Relaxed structures from a DFT study of CH3CH2CH adsorbed on Ni(111)

They can include metastable forms and reference structures, such as a clean host or a free molecule. Learned potentials proposed many of the starting structures, and made any amorphous part.

A slab (C3H6Ni64, net moment 38.4 μB), relaxed in rev-vdW-DF2 with the first 32 atoms held:
73
Lattice="9.8909 0 0 -4.9455 8.5658 0 0 0 22.5" pbc="T T F"
Ni 0 0 6
Ni 2.473 0 6
Ni 4.946 0 6
Ni 7.418 0 6
Ni -1.236 2.141 6
Ni 1.236 2.141 6
Ni 3.709 2.141 6
Ni 6.182 2.141 6
Ni -2.473 4.283 6
Ni 0 4.283 6
Ni 2.473 4.283 6
Ni 4.946 4.283 6
Ni -3.709 6.424 6
Ni -1.236 6.424 6
Ni 1.236 6.424 6
Ni 3.709 6.424 6
Ni 0 1.428 8.019
Ni 2.473 1.428 8.019
Ni 4.946 1.428 8.019
Ni 7.418 1.428 8.019
Ni -1.236 3.569 8.019
Ni 1.236 3.569 8.019
Ni 3.709 3.569 8.019
Ni 6.182 3.569 8.019
Ni -2.473 5.71 8.019
Ni 0 5.71 8.019
Ni 2.473 5.71 8.019
Ni 4.946 5.71 8.019
Ni -3.709 7.852 8.019
Ni -1.236 7.852 8.019
Ni 1.236 7.852 8.019
Ni 3.709 7.852 8.019
Ni 1.238 0.709 10.03
Ni 3.713 0.709 10.028
Ni 6.182 0.713 10.031
Ni 8.655 0.711 10.029
Ni -0.001 2.852 10.027
Ni 2.474 2.854 10.032
Ni 4.951 2.854 10.028
Ni 7.421 2.86 10.034
Ni -1.236 4.997 10.034
Ni 1.239 4.999 10.027
Ni 3.713 4.998 10.03
Ni 6.187 4.995 10.035
Ni -2.467 7.134 10.037
Ni -0.004 7.133 10.037
Ni 2.475 7.139 10.029
Ni 4.962 7.129 10.056
Ni 2.475 0.038 12.021
Ni 7.411 0.005 12.031
Ni 9.876 0.017 12.027
Ni 1.235 2.144 12.03
Ni 3.711 2.141 12.028
Ni 6.184 2.146 12.027
Ni 8.65 2.147 12.023
Ni 0.028 4.267 12.015
Ni 2.47 4.283 12.03
Ni 4.913 4.262 12.022
Ni 1.23 6.425 12.025
Ni 3.686 6.429 12.027
Ni -0.003 8.561 12.028
Ni 7.414 4.287 12.096
Ni -1.239 6.424 12.11
Ni 6.155 6.438 12.096
C -2.436 5.686 13.4
H -3.427 6.289 13.704
H -0.97 4.766 14.688
C -1.919 5.316 14.781
H 6.756 3.533 15.082
H -1.692 6.254 15.323
C 6.955 4.492 15.582
H 5.998 5.029 15.677
H 7.337 4.29 16.593

A slab (C3H6Ni64, net moment 38.6 μB), relaxed in rev-vdW-DF2 with the first 32 atoms held:
73
Lattice="9.8909 0 0 -4.9455 8.5658 0 0 0 22.5" pbc="T T F"
Ni 0 0 6
Ni 2.473 0 6
Ni 4.946 0 6
Ni 7.418 0 6
Ni -1.236 2.141 6
Ni 1.236 2.141 6
Ni 3.709 2.141 6
Ni 6.182 2.141 6
Ni -2.473 4.283 6
Ni 0 4.283 6
Ni 2.473 4.283 6
Ni 4.946 4.283 6
Ni -3.709 6.424 6
Ni -1.236 6.424 6
Ni 1.236 6.424 6
Ni 3.709 6.424 6
Ni 0 1.428 8.019
Ni 2.473 1.428 8.019
Ni 4.946 1.428 8.019
Ni 7.418 1.428 8.019
Ni -1.236 3.569 8.019
Ni 1.236 3.569 8.019
Ni 3.709 3.569 8.019
Ni 6.182 3.569 8.019
Ni -2.473 5.71 8.019
Ni 0 5.71 8.019
Ni 2.473 5.71 8.019
Ni 4.946 5.71 8.019
Ni -3.709 7.852 8.019
Ni -1.236 7.852 8.019
Ni 1.236 7.852 8.019
Ni 3.709 7.852 8.019
Ni 1.24 0.714 10.03
Ni 3.716 0.714 10.031
Ni 6.188 0.721 10.037
Ni 8.66 0.72 10.034
Ni 7.422 2.849 10.019
Ni 0.001 2.852 10.035
Ni 2.479 2.853 10.034
Ni 4.956 2.852 10.039
Ni -1.241 4.99 10.047
Ni 1.238 4.994 10.027
Ni 3.717 4.994 10.026
Ni 6.194 4.991 10.045
Ni -2.467 7.137 10.031
Ni 0.006 7.137 10.03
Ni 2.478 7.138 10.023
Ni 4.95 7.137 10.03
Ni 0.01 0.001 12.027
Ni 2.48 0.004 12.032
Ni 4.951 0.001 12.028
Ni 1.242 2.136 12.031
Ni 3.719 2.138 12.034
Ni 0.043 4.291 12.021
Ni 2.479 4.282 12.027
Ni 4.915 4.293 12.019
Ni -3.708 6.439 12.025
Ni -1.224 6.439 12.026
Ni 1.244 6.425 12.028
Ni 3.714 6.425 12.027
Ni 2.481 8.537 12.01
Ni -1.228 2.139 12.098
Ni 6.19 2.133 12.118
Ni -2.464 4.296 12.089
C 7.429 2.818 13.404
H 7.373 3.979 13.705
H 7.54 1.092 14.693
C 7.517 2.19 14.785
H -0.222 2.393 15.063
H 6.591 2.444 15.336
C -1.153 2.683 15.573
H -1.159 3.78 15.668
H -1.15 2.25 16.584

A slab (C3H6Ni64, net moment 38.6 μB), relaxed in rev-vdW-DF2 with the first 32 atoms held:
73
Lattice="9.8909 0 0 -4.9455 8.5658 0 0 0 22.5" pbc="T T F"
Ni 0 0 6
Ni 2.473 0 6
Ni 4.946 0 6
Ni 7.418 0 6
Ni -1.236 2.141 6
Ni 1.236 2.141 6
Ni 3.709 2.141 6
Ni 6.182 2.141 6
Ni -2.473 4.283 6
Ni 0 4.283 6
Ni 2.473 4.283 6
Ni 4.946 4.283 6
Ni -3.709 6.424 6
Ni -1.236 6.424 6
Ni 1.236 6.424 6
Ni 3.709 6.424 6
Ni 0 1.428 8.019
Ni 2.473 1.428 8.019
Ni 4.946 1.428 8.019
Ni 7.418 1.428 8.019
Ni -1.236 3.569 8.019
Ni 1.236 3.569 8.019
Ni 3.709 3.569 8.019
Ni 6.182 3.569 8.019
Ni -2.473 5.71 8.019
Ni 0 5.71 8.019
Ni 2.473 5.71 8.019
Ni 4.946 5.71 8.019
Ni -3.709 7.852 8.019
Ni -1.236 7.852 8.019
Ni 1.236 7.852 8.019
Ni 3.709 7.852 8.019
Ni 1.246 0.705 10.035
Ni 3.714 0.705 10.034
Ni 6.181 0.703 10.037
Ni 8.659 0.707 10.03
Ni 0.002 2.85 10.028
Ni 2.475 2.847 10.027
Ni 4.954 2.847 10.028
Ni 7.424 2.849 10.03
Ni 1.239 4.992 10.031
Ni 3.715 4.99 10.032
Ni 6.19 4.992 10.03
Ni -2.467 7.135 10.034
Ni 0.006 7.136 10.037
Ni 2.477 7.135 10.027
Ni 4.952 7.135 10.027
Ni -1.23 5.008 10.056
Ni 1.244 2.124 12.023
Ni 6.187 2.124 12.025
Ni 8.661 2.125 12.031
Ni 3.715 2.163 12.014
Ni 0.016 4.252 12.027
Ni 2.481 4.269 12.031
Ni 4.951 4.269 12.031
Ni 7.416 4.253 12.027
Ni 1.28 6.397 12.021
Ni 3.716 6.415 12.027
Ni 6.153 6.399 12.021
Ni -4.936 8.557 12.026
Ni 2.474 8.555 12.027
Ni -1.232 6.384 12.095
Ni -2.463 8.547 12.092
Ni 0.004 8.555 12.113
C -1.23 7.876 13.401
H -1.171 6.718 13.706
H 3.611 1.042 14.682
C -1.314 8.511 14.78
H -3.466 8.315 15.059
H -0.389 8.258 15.332
C -2.536 8.026 15.57
H -2.533 6.929 15.67
H -2.538 8.464 16.579

A slab (C3H6Ni64, net moment 38.4 μB), relaxed in rev-vdW-DF2 with the first 32 atoms held:
73
Lattice="9.8909 0 0 -4.9455 8.5658 0 0 0 22.5" pbc="T T F"
Ni 0 0 6
Ni 2.473 0 6
Ni 4.946 0 6
Ni 7.418 0 6
Ni -1.236 2.141 6
Ni 1.236 2.141 6
Ni 3.709 2.141 6
Ni 6.182 2.141 6
Ni -2.473 4.283 6
Ni 0 4.283 6
Ni 2.473 4.283 6
Ni 4.946 4.283 6
Ni -3.709 6.424 6
Ni -1.236 6.424 6
Ni 1.236 6.424 6
Ni 3.709 6.424 6
Ni 0 1.428 8.019
Ni 2.473 1.428 8.019
Ni 4.946 1.428 8.019
Ni 7.418 1.428 8.019
Ni -1.236 3.569 8.019
Ni 1.236 3.569 8.019
Ni 3.709 3.569 8.019
Ni 6.182 3.569 8.019
Ni -2.473 5.71 8.019
Ni 0 5.71 8.019
Ni 2.473 5.71 8.019
Ni 4.946 5.71 8.019
Ni -3.709 7.852 8.019
Ni -1.236 7.852 8.019
Ni 1.236 7.852 8.019
Ni 3.709 7.852 8.019
Ni 1.243 0.709 10.036
Ni 3.703 0.708 10.037
Ni 6.184 0.715 10.029
Ni 0.001 2.85 10.029
Ni 2.477 2.851 10.028
Ni 4.946 2.855 10.032
Ni 7.419 2.853 10.029
Ni -1.237 4.995 10.027
Ni 1.239 4.995 10.031
Ni 3.715 4.995 10.028
Ni 6.184 5.004 10.037
Ni -2.473 7.138 10.037
Ni 0.002 7.139 10.027
Ni 2.478 7.14 10.029
Ni 4.953 7.135 10.035
Ni 8.671 0.704 10.055
Ni 4.94 0.003 12.022
Ni 7.397 0.004 12.026
Ni 3.706 2.136 12.028
Ni 6.175 2.145 12.032
Ni 1.24 2.178 12.021
Ni 8.641 2.158 12.026
Ni 0.001 4.283 12.026
Ni 2.476 4.281 12.028
Ni 4.949 4.288 12.028
Ni 7.413 4.286 12.022
Ni -1.207 6.408 12.018
Ni 1.237 6.423 12.026
Ni 3.679 6.403 12.021
Ni 9.868 0.013 12.086
Ni -3.71 6.428 12.115
Ni -2.477 8.564 12.116
C -3.674 7.83 13.418
H -4.692 8.421 13.677
H -1.967 5.81 14.574
H -1.076 7.357 14.582
C -3.227 7.567 14.85
C -1.918 6.809 15.037
H -4.048 7.021 15.354
H -3.165 8.547 15.36
H -1.698 6.677 16.107

A slab (C3H6Ni64, net moment 38.6 μB), relaxed in rev-vdW-DF2 with the first 32 atoms held:
73
Lattice="9.8909 0 0 -4.9455 8.5658 0 0 0 22.5" pbc="T T F"
Ni 0 0 6
Ni 2.473 0 6
Ni 4.946 0 6
Ni 7.418 0 6
Ni -1.236 2.141 6
Ni 1.236 2.141 6
Ni 3.709 2.141 6
Ni 6.182 2.141 6
Ni -2.473 4.283 6
Ni 0 4.283 6
Ni 2.473 4.283 6
Ni 4.946 4.283 6
Ni -3.709 6.424 6
Ni -1.236 6.424 6
Ni 1.236 6.424 6
Ni 3.709 6.424 6
Ni 0 1.428 8.019
Ni 2.473 1.428 8.019
Ni 4.946 1.428 8.019
Ni 7.418 1.428 8.019
Ni -1.236 3.569 8.019
Ni 1.236 3.569 8.019
Ni 3.709 3.569 8.019
Ni 6.182 3.569 8.019
Ni -2.473 5.71 8.019
Ni 0 5.71 8.019
Ni 2.473 5.71 8.019
Ni 4.946 5.71 8.019
Ni -3.709 7.852 8.019
Ni -1.236 7.852 8.019
Ni 1.236 7.852 8.019
Ni 3.709 7.852 8.019
Ni 1.239 0.707 10.03
Ni 3.713 0.709 10.03
Ni 6.186 0.715 10.026
Ni 8.66 0.71 10.034
Ni 0.002 2.851 10.029
Ni 2.477 2.851 10.031
Ni 4.949 2.862 10.046
Ni 7.422 2.859 10.04
Ni -1.24 4.989 10.037
Ni 1.239 4.993 10.03
Ni 3.72 4.989 10.043
Ni 6.191 4.997 10.021
Ni -2.475 7.129 10.036
Ni 0.002 7.133 10.024
Ni 2.48 7.134 10.025
Ni 4.956 7.13 10.041
Ni -1.23 2.14 12.033
Ni 1.236 2.133 12.032
Ni 3.702 2.123 12.025
Ni 6.196 2.1 12.021
Ni 0.004 4.272 12.024
Ni 2.46 4.274 12.025
Ni -1.207 6.433 12.011
Ni 1.241 6.42 12.024
Ni 3.685 6.445 12.019
Ni -4.937 8.558 12.034
Ni -2.472 8.561 12.026
Ni 0.004 8.562 12.024
Ni 2.477 8.561 12.027
Ni -2.469 4.277 12.118
Ni 4.939 4.271 12.08
Ni -3.7 6.418 12.122
C 6.213 5.005 13.421
H 5.172 4.448 13.677
H -1.061 5.331 14.611
H -1.864 6.925 14.561
C 6.667 5.248 14.853
C -1.876 5.933 15.045
H 6.674 4.267 15.366
H 5.874 5.838 15.352
H -1.664 6.075 16.115
